Relaxed structures: Re(0001) on C-ended W2C(110) (ζ-Fe2N structure)

The metal film is strained to fit the substrate, and the learned potential PET-MAD placed it. DFT then relaxed the substrate's upper half and the film's two nearest planes, with the rest of the film rigid.

The substrate's slab alone (36 C and 72 W atoms), relaxed in r2SCAN+rVV10:
108
Lattice="7.6788 0 0 0 15.5855 0 0 0 29.6594" pbc="T T F"
C 3.2 1.137 5.502
C 7.039 1.46 5.5
C 3.2 6.332 5.502
C 7.039 6.655 5.5
C 3.2 11.527 5.502
C 7.039 11.85 5.5
W 5.256 0.473 5.757
W 1.415 2.124 5.757
W 5.256 5.669 5.757
W 1.415 7.319 5.757
W 5.256 10.864 5.757
W 1.415 12.514 5.757
W 6.268 3.07 6.525
W 2.428 4.724 6.526
W 6.268 8.265 6.525
W 2.428 9.919 6.526
W 6.268 13.46 6.525
W 2.428 15.114 6.526
W 0.01 0.428 7.279
W 3.85 2.17 7.279
W 0.01 5.623 7.279
W 3.85 7.365 7.279
W 0.01 10.818 7.279
W 3.85 12.56 7.279
W 1.103 2.923 8.242
W 4.942 4.869 8.243
W 1.103 8.118 8.242
W 4.942 10.064 8.243
W 1.103 13.314 8.242
W 4.942 15.259 8.243
C 3.019 3.883 8.284
C 6.859 3.91 8.284
C 3.019 9.078 8.284
C 6.859 9.105 8.284
C 3.019 14.273 8.284
C 6.859 14.3 8.284
W 2.243 0.434 9.183
W 6.082 2.163 9.182
W 2.243 5.629 9.183
W 6.082 7.358 9.182
W 2.243 10.824 9.183
W 6.082 12.553 9.182
W 3.537 3.019 10.085
W 7.377 4.774 10.085
W 3.537 8.214 10.085
W 7.377 9.969 10.085
W 3.537 13.409 10.085
W 7.377 15.164 10.085
W 4.705 0.443 11.029
C 2.793 1.302 11.03
C 6.633 1.296 11.03
W 0.866 2.155 11.029
W 4.705 5.638 11.029
C 2.793 6.497 11.03
C 6.633 6.491 11.03
W 0.866 7.35 11.029
W 4.705 10.833 11.029
C 2.793 11.692 11.03
C 6.633 11.686 11.03
W 0.866 12.545 11.029
W 5.871 3.003 12.012
C 0.126 3.867 11.958
C 3.965 3.925 11.958
W 2.032 4.79 12.012
W 5.871 8.198 12.012
C 0.126 9.062 11.958
C 3.965 9.12 11.958
W 2.032 9.985 12.012
W 5.871 13.393 12.012
C 0.126 14.257 11.958
C 3.965 14.316 11.958
W 2.032 15.181 12.012
W 7.104 0.421 12.895
W 3.264 2.176 12.895
W 7.104 5.617 12.895
W 3.264 7.371 12.895
W 7.104 10.812 12.895
W 3.264 12.566 12.895
W 0.537 2.966 13.842
W 4.376 4.826 13.842
W 0.537 8.161 13.842
W 4.376 10.021 13.842
W 0.537 13.356 13.842
W 4.376 15.217 13.842
W 1.725 0.466 14.611
W 5.564 2.131 14.611
W 1.725 5.661 14.611
W 5.564 7.326 14.611
W 1.725 10.857 14.611
W 5.564 12.521 14.611
C 3.642 1.305 14.907
C 7.481 1.292 14.907
C 3.642 6.5 14.907
C 7.481 6.487 14.907
C 3.642 11.695 14.907
C 7.481 11.682 14.907
W 3.029 3.175 15.449
W 6.868 4.617 15.449
W 3.029 8.37 15.449
W 6.868 9.812 15.449
W 3.029 13.565 15.449
W 6.868 15.008 15.449
C 4.97 3.808 15.753
C 1.13 3.984 15.753
C 4.97 9.003 15.753
C 1.13 9.179 15.753
C 4.97 14.198 15.753
C 1.13 14.374 15.753

The strained film alone (68 Re atoms), relaxed in r2SCAN+rVV10:
68
Lattice="7.6788 0 0 0 15.5855 0 0 0 29.6594" pbc="T T F"
Re 4.465 0.042 18.218
Re 7.175 0.959 18.218
Re 2.206 1.876 18.218
Re 4.917 2.793 18.218
Re 7.627 3.709 18.218
Re 2.658 4.626 18.218
Re 5.368 5.543 18.218
Re 0.4 6.46 18.218
Re 3.11 7.377 18.218
Re 5.82 8.293 18.218
Re 0.851 9.21 18.218
Re 3.561 10.127 18.218
Re 6.272 11.044 18.218
Re 1.303 11.96 18.218
Re 4.013 12.877 18.218
Re 6.723 13.794 18.218
Re 1.755 14.711 18.218
Re 1.135 0.65 20.258
Re 3.845 1.567 20.258
Re 6.555 2.484 20.258
Re 1.587 3.4 20.258
Re 4.297 4.317 20.258
Re 7.007 5.234 20.258
Re 2.038 6.151 20.258
Re 4.748 7.068 20.258
Re 7.459 7.984 20.258
Re 2.49 8.901 20.258
Re 5.2 9.818 20.258
Re 0.232 10.735 20.258
Re 2.942 11.652 20.258
Re 5.652 12.568 20.258
Re 0.683 13.485 20.258
Re 3.393 14.402 20.258
Re 6.104 15.319 20.258
Re 4.508 0.062 22.484
Re 7.218 0.979 22.484
Re 2.249 1.896 22.484
Re 4.959 2.813 22.484
Re 7.67 3.73 22.484
Re 2.701 4.646 22.484
Re 5.411 5.563 22.484
Re 0.442 6.48 22.484
Re 3.153 7.397 22.484
Re 5.863 8.314 22.484
Re 0.894 9.23 22.484
Re 3.604 10.147 22.484
Re 6.314 11.064 22.484
Re 1.346 11.981 22.484
Re 4.056 12.898 22.484
Re 6.766 13.814 22.484
Re 1.798 14.731 22.484
Re 1.195 0.674 24.709
Re 3.905 1.59 24.709
Re 6.615 2.507 24.709
Re 1.647 3.424 24.709
Re 4.357 4.341 24.709
Re 7.067 5.258 24.709
Re 2.099 6.174 24.709
Re 4.809 7.091 24.709
Re 7.519 8.008 24.709
Re 2.55 8.925 24.709
Re 5.26 9.842 24.709
Re 0.292 10.758 24.709
Re 3.002 11.675 24.709
Re 5.712 12.592 24.709
Re 0.743 13.509 24.709
Re 3.454 14.426 24.709
Re 6.164 15.342 24.709
